Relaxed structures: Fm-3m Pt(110) on Pm-3m YbIn(100)

4 cells of Pt(110) on 3 of YbIn(100), with [1-10] along [011]; the film is strained by +0.8% and −4.9% in the plane and +3.1% along its normal. The learned potential PET-MAD placed the film on the substrate, for up to three pairs of terminations. DFT then relaxed up to 6 Å on each side of the interface, with the rest of the substrate held and the rest of the film rigid, and the same atoms of each slab alone.

The interface (In12Pt36Yb12), relaxed in r2SCAN+rVV10:
60
Lattice="3.7409 3.7409 0 -7.4818 3.7409 0 0 0 40.32" pbc="T T F"
Yb -7.48 3.739 7.044
Yb -3.739 3.739 7.044
Yb 0.002 3.739 7.044
In -1.869 1.871 8.908
In 1.872 1.871 8.908
In -1.869 5.612 8.908
Yb -3.741 3.738 10.92
Yb 0 3.738 10.92
Yb -3.741 7.479 10.92
In -1.87 1.87 12.87
In 1.871 1.87 12.87
In -1.871 5.611 12.87
Yb 0 0 14.741
Yb -3.741 3.741 14.741
Yb 0 3.741 14.741
In 1.87 1.87 16.591
In -1.957 1.95 16.707
In -1.786 5.536 16.707
Yb -0.004 0.003 18.154
Yb -3.491 3.503 19.11
Yb -0.246 3.998 19.114
In 1.867 1.873 19.718
In -1.354 1.369 20.525
In -2.386 6.135 20.526
Pt -3.741 1.881 21.651
Pt -1.871 3.752 21.655
Pt 0.938 0.948 22.008
Pt 2.799 2.815 22
Pt -1.458 1.465 23.334
Pt 0.424 3.323 23.276
Pt -4.167 4.182 23.275
Pt -2.285 6.04 23.334
Pt -3.742 1.882 24.726
Pt -1.872 3.753 24.725
Pt 0.936 0.947 24.771
Pt 2.803 2.818 24.767
Pt -1.41 1.428 26.172
Pt 0.463 3.295 26.169
Pt -4.206 4.212 26.169
Pt -2.334 6.079 26.172
Pt 0.933 0.948 27.6
Pt -3.743 1.883 27.6
Pt 2.804 2.819 27.6
Pt -1.872 3.754 27.6
Pt -1.405 1.416 29.012
Pt 0.465 3.286 29.012
Pt -4.211 4.222 29.012
Pt -2.34 6.092 29.012
Pt 0.933 0.948 30.44
Pt -3.743 1.883 30.44
Pt 2.803 2.819 30.44
Pt -1.873 3.754 30.44
Pt -1.404 1.413 31.951
Pt 0.467 3.284 31.951
Pt -4.209 4.219 31.951
Pt -2.339 6.089 31.951
Pt 0.936 0.946 33.19
Pt -3.74 1.881 33.19
Pt 2.807 2.816 33.19
Pt -1.87 3.752 33.19

The strained slab of Fm-3m Pt(110) alone (Pt36), relaxed in r2SCAN+rVV10:
36
Lattice="3.7409 3.7409 0 -7.4818 3.7409 0 0 0 25.6" pbc="T T F"
Pt 0.939 0.954 7.231
Pt -3.737 1.889 7.231
Pt 2.81 2.824 7.231
Pt -1.866 3.759 7.231
Pt -1.399 1.421 8.463
Pt 0.471 3.292 8.463
Pt -4.205 4.227 8.463
Pt -2.335 6.097 8.463
Pt 0.938 0.954 9.974
Pt -3.738 1.889 9.974
Pt 2.808 2.824 9.974
Pt -1.868 3.759 9.974
Pt -1.401 1.421 11.378
Pt 0.47 3.292 11.378
Pt -4.206 4.227 11.378
Pt -2.336 6.098 11.378
Pt 0.938 0.954 12.806
Pt -3.739 1.89 12.806
Pt 2.808 2.825 12.806
Pt -1.868 3.76 12.806
Pt -1.401 1.422 14.217
Pt 0.469 3.293 14.217
Pt -4.207 4.228 14.217
Pt -2.336 6.098 14.217
Pt 0.937 0.955 15.645
Pt -3.739 1.89 15.645
Pt 2.807 2.825 15.645
Pt -1.869 3.76 15.645
Pt -1.399 1.419 17.156
Pt 0.471 3.29 17.156
Pt -4.205 4.225 17.156
Pt -2.335 6.096 17.156
Pt 0.94 0.952 18.396
Pt -3.736 1.887 18.396
Pt 2.811 2.823 18.396
Pt -1.865 3.758 18.396

The interface (In12Pt36Yb12), relaxed in r2SCAN+rVV10:
60
Lattice="3.7409 3.7409 0 -7.4818 3.7409 0 0 0 40.32" pbc="T T F"
In -1.868 1.869 6.69
In -5.609 5.61 6.69
In -1.868 5.61 6.69
Yb -7.477 3.741 8.571
Yb -3.736 3.741 8.571
Yb 0.005 3.741 8.571
In -1.868 1.87 10.465
In -5.609 5.611 10.465
In -1.868 5.611 10.465
Yb 0 0 12.461
Yb -3.741 3.741 12.461
Yb 0 3.741 12.461
In -1.87 1.87 14.331
In 1.871 1.87 14.331
In -1.871 5.611 14.331
Yb -0.007 0.007 16.201
Yb -3.697 3.692 16.326
Yb -0.051 3.787 16.317
In 1.868 1.872 18.13
In -1.647 1.645 18.384
In -2.132 5.851 18.377
Yb -3.684 3.664 19.915
Yb -0.096 3.831 19.864
Yb 3.711 3.744 21.116
Pt -1.971 1.972 21.22
Pt -1.82 5.533 21.166
Pt 0.513 3.216 22.307
Pt -4.455 4.421 22.29
Pt -3.829 1.945 23.334
Pt -1.965 3.812 23.345
Pt 0.823 1.001 23.672
Pt 2.721 2.888 23.674
Pt -1.533 1.511 24.926
Pt -2.398 6.116 24.918
Pt 0.306 3.411 25.026
Pt -4.237 4.214 25.008
Pt 0.835 1.003 26.422
Pt -3.839 1.945 26.401
Pt 2.72 2.876 26.422
Pt -1.968 3.815 26.414
Pt -1.498 1.474 27.846
Pt 0.372 3.345 27.846
Pt -4.304 4.28 27.846
Pt -2.434 6.151 27.846
Pt 0.839 1.007 29.258
Pt -3.837 1.942 29.258
Pt 2.71 2.877 29.258
Pt -1.967 3.813 29.258
Pt -1.499 1.474 30.686
Pt 0.371 3.345 30.686
Pt -4.305 4.28 30.686
Pt -2.434 6.151 30.686
Pt 0.841 1.004 32.196
Pt -3.836 1.939 32.196
Pt 2.711 2.875 32.196
Pt -1.965 3.81 32.196
Pt -1.496 1.472 33.436
Pt 0.375 3.343 33.436
Pt -4.301 4.278 33.436
Pt -2.431 6.148 33.436
